Relaxed structures from a DFT study of a free-standing (100) film of 4 cation layers cut from polar orthorhombic (Pca21) ZrO2; polar axis c, in-plane lattice relaxed, with areas as cut, bare

They can include metastable forms, forms that only their symmetry keeps from distorting, and reference structures, such as a clean host or a free molecule. Many lattices were held, and may come from another functional. Learned potentials proposed many of the starting structures, and made any amorphous part.

A film (16 O and 8 Zr atoms), relaxed in r2SCAN+rVV10 with the lattice free:
24
Lattice="5.1125 0.127 0 0.1276 5.0694 0 0 0 23.9" pbc="T T F"
O 2.599 2.608 6.983
O 0.033 0.105 7.117
Zr 1.412 3.839 7.981
Zr 3.848 1.411 8.063
O 5.032 2.894 8.817
O 2.527 0.068 8.992
O 2.541 2.614 9.567
O 4.986 0.422 9.843
Zr 3.889 3.875 10.5
Zr 1.372 1.343 10.742
O 0.433 3.038 11.451
O 2.709 0.092 11.769
O 2.923 2.643 12.075
O 0.314 0.535 12.532
Zr 1.532 3.902 13.069
Zr 3.808 1.343 13.543
O 5.043 3.046 14.217
O 2.365 0.153 14.509
O 2.491 2.738 14.495
O 4.724 0.664 15.364
Zr 3.787 3.854 15.805
Zr 1.214 1.872 15.857
O 0.248 3.232 16.827
O 2.774 2.51 16.917
